Relaxed crystal structures

In2S3 (I41/amd), no spin, relaxed in r2SCAN+rVV10:
{"group": "I4_1/amd", "origin": 2, "cell": {"a": 7.643, "c": 32.523}, "sites": [["In", "8c", 0, 0, 0], ["In", "8e", 0, 0.25, 0.2045], ["In", "16h", 0, 0.9813, 0.3323], ["S", "16h", 0, 0.9934, 0.2509], ["S", "16h", 0, 0.0096, 0.0783], ["S", "16h", 0, 0.0221, 0.4131]]}
